Relaxed structures: ZnO/Mg0.125Cd0.125Zn0.75O on In0.125Ga0.875N(0001)

Each layer is strained to the substrate's lattice, and an alloy is one quasirandom cell.

Bulk Mg0.125Cd0.125Zn0.75O, strained in its (0001) plane (2 Cd, 2 Mg, 16 O and 12 Zn atoms), relaxed in r2SCAN+rVV10:
32
Lattice="6.454 0 0 -3.227 5.5893 0 0 0 10.7117" pbc="T T T"
O 4.859 0.922 0.638
O 1.609 1.056 0.565
O 0.118 3.669 0.574
O 3.096 3.681 0.563
Mg -0.001 1.87 1.276
Zn 3.243 1.863 1.261
Zn 1.601 4.669 1.347
Cd -1.615 4.653 1.369
O -0.099 1.938 3.229
O 3.34 1.942 3.229
O 1.611 4.662 3.347
O -1.612 4.561 3.524
Zn 4.848 0.951 3.989
Zn 0.03 3.704 4.067
Zn 3.196 3.713 4.06
Cd 1.621 1.02 4.152
O 4.839 0.928 5.98
O 0.007 3.693 6.046
O 3.212 3.696 6.041
O 1.609 0.911 6.305
Zn -1.617 4.589 6.743
Zn 1.609 4.659 6.683
Zn -0.044 1.856 6.769
Zn 3.265 1.856 6.757
O 1.611 4.691 8.647
O -0.035 1.858 8.725
O 3.262 1.858 8.713
O -1.613 4.638 8.723
Zn 1.618 0.946 9.305
Zn 0.034 3.73 9.337
Zn 3.192 3.726 9.325
Mg 4.837 0.921 9.385

A superlattice of the two layers (4 Cd, 3 Mg, 48 O and 41 Zn atoms), relaxed in r2SCAN:
96
Lattice="6.454 0 0 -3.227 5.5893 0 0 0 31.7119" pbc="T T T"
O 4.85 0.916 0.58
O 3.217 3.682 0.647
O 0.027 3.684 0.65
O 1.621 0.906 0.893
Zn -1.606 4.583 1.3
Zn 1.624 4.653 1.286
Zn -0.033 1.843 1.353
Zn 3.277 1.841 1.352
O -0.015 1.835 3.31
O 3.248 1.835 3.309
O -1.61 4.607 3.275
O 1.617 4.639 3.255
Zn 1.616 0.89 3.886
Zn 0.011 3.703 3.916
Zn 3.223 3.703 3.917
Zn 4.843 0.892 3.956
O 1.61 0.898 5.863
O 4.836 0.898 5.91
O 0.001 3.699 5.881
O 3.219 3.7 5.881
Zn 0.006 1.834 6.512
Zn 3.213 1.834 6.512
Zn -1.617 4.629 6.51
Zn 1.609 4.623 6.532
O -0.009 1.844 8.477
O 3.209 1.844 8.478
O -1.626 4.639 8.476
O 1.601 4.635 8.494
Zn 1.599 0.91 9.119
Zn 4.827 0.916 9.106
Zn -0.018 3.705 9.118
Zn 3.219 3.705 9.118
O 1.596 0.936 11.085
O 4.825 0.942 11.068
O -0.022 3.731 11.083
O 3.217 3.731 11.083
Zn -0.02 1.867 11.719
Zn 3.215 1.866 11.713
Zn -1.629 4.666 11.731
Zn 1.597 4.669 11.696
O -0.018 1.879 13.683
O 3.228 1.878 13.676
O -1.622 4.683 13.705
O 1.604 4.692 13.654
Zn 4.828 0.944 14.335
Zn 1.609 0.968 14.318
Zn 3.201 3.746 14.294
Zn 0.01 3.751 14.305
O 3.104 3.704 16.243
O 4.855 0.949 16.314
O 1.6 1.086 16.274
O 0.106 3.696 16.251
Mg -0.013 1.904 16.932
Zn 3.244 1.889 16.929
Zn 1.601 4.689 16.99
Cd -1.618 4.68 17.053
O -0.107 1.963 18.881
O 3.346 1.966 18.896
O 1.613 4.683 18.999
O -1.611 4.594 19.208
Zn 4.85 0.967 19.641
Zn 0.033 3.727 19.714
Zn 3.195 3.737 19.711
Cd 1.617 1.06 19.803
O 4.847 0.94 21.633
O 0.016 3.702 21.696
O 3.217 3.704 21.695
O 1.617 0.925 21.958
Zn 1.616 4.67 22.32
Zn -0.037 1.867 22.416
Zn 3.274 1.868 22.408
Zn -1.61 4.602 22.372
O 1.617 4.689 24.286
O -0.035 1.855 24.373
O 3.273 1.856 24.364
O -1.609 4.641 24.359
Zn 1.623 0.946 24.935
Mg 4.842 0.909 25.015
Zn 0.036 3.731 24.962
Zn 3.2 3.727 24.957
O 1.615 1.07 26.909
O 0.127 3.687 26.912
O 3.107 3.694 26.906
O 4.874 0.932 26.973
Mg 0.007 1.891 27.591
Zn 3.256 1.872 27.579
Cd -1.607 4.667 27.702
Zn 1.613 4.681 27.676
O -0.092 1.95 29.541
O 3.357 1.951 29.55
O 1.622 4.667 29.674
O -1.602 4.569 29.861
Zn 4.862 0.955 30.297
Cd 1.631 1.036 30.45
Zn 0.042 3.709 30.387
Zn 3.204 3.716 30.381

A superlattice of the two layers (3 Cd, 2 Mg, 48 O and 43 Zn atoms), relaxed in r2SCAN:
96
Lattice="6.454 0 0 -3.227 5.5893 0 0 0 31.7119" pbc="T T T"
O 1.615 4.633 0.623
O -0.014 1.836 0.673
O 3.245 1.836 0.672
O -1.612 4.605 0.655
Zn 1.616 0.891 1.258
Zn 4.842 0.89 1.314
Zn 0.011 3.699 1.299
Zn 3.219 3.699 1.299
O 1.614 0.893 3.24
O 4.841 0.894 3.277
O 0.005 3.693 3.266
O 3.223 3.693 3.266
Zn 0.008 1.825 3.898
Zn 3.22 1.825 3.898
Zn -1.613 4.624 3.897
Zn 1.614 4.621 3.913
O 0.001 1.832 5.868
O 3.224 1.832 5.868
O -1.614 4.628 5.867
O 1.613 4.627 5.88
Zn 1.612 0.9 6.51
Zn 4.84 0.904 6.507
Zn -0.004 3.694 6.509
Zn 3.229 3.694 6.509
O 1.612 0.919 8.478
O 4.839 0.923 8.477
O -0.005 3.712 8.479
O 3.228 3.712 8.478
Zn -0.001 1.851 9.121
Zn 3.224 1.851 9.12
Zn -1.616 4.648 9.122
Zn 1.611 4.646 9.106
O 0.001 1.872 11.092
O 3.222 1.873 11.092
O -1.616 4.673 11.093
O 1.611 4.669 11.072
Zn 4.838 0.937 11.722
Zn 0.004 3.742 11.721
Zn 3.218 3.742 11.721
Zn 1.611 0.945 11.75
O 4.838 0.935 13.691
O 1.612 0.953 13.727
O 0.011 3.755 13.689
O 3.211 3.755 13.69
Zn -0.017 1.893 14.325
Zn 3.24 1.893 14.326
Zn -1.616 4.66 14.33
Zn 1.611 4.678 14.378
O -0.11 1.954 16.281
O 3.334 1.953 16.282
O -1.616 4.563 16.287
O 1.61 4.679 16.371
Zn 4.84 0.959 17.011
Zn -0.009 3.752 17.02
Zn 3.229 3.754 17.017
Cd 1.611 0.965 17.097
O 4.84 0.95 18.997
O -0.012 3.734 19.01
O 3.23 3.737 19.007
O 1.607 0.938 19.265
Zn 1.609 4.67 19.647
Zn -0.038 1.895 19.735
Zn 3.258 1.893 19.716
Zn -1.618 4.627 19.745
O 1.611 4.695 21.619
O -0.039 1.873 21.699
O 3.261 1.873 21.683
O -1.615 4.659 21.722
Mg 4.834 0.925 22.339
Zn 1.616 0.969 22.279
Zn 0.034 3.743 22.31
Zn 3.191 3.737 22.303
O 4.866 0.941 24.306
O 1.608 1.082 24.256
O 0.119 3.695 24.262
O 3.1 3.7 24.255
Mg -0.003 1.898 24.942
Zn 3.251 1.878 24.931
Cd -1.614 4.679 25.05
Zn 1.606 4.692 25.023
O -0.101 1.952 26.896
O 3.352 1.953 26.906
O 1.616 4.671 27.027
O -1.609 4.575 27.21
Zn 4.855 0.957 27.662
Zn 0.033 3.715 27.739
Zn 3.2 3.72 27.736
Cd 1.624 1.04 27.809
O 4.845 0.912 29.66
O 0.017 3.684 29.72
O 3.215 3.684 29.718
O 1.616 0.903 29.966
Zn -0.037 1.844 30.425
Zn 3.271 1.844 30.422
Zn -1.612 4.583 30.392
Zn 1.616 4.645 30.36
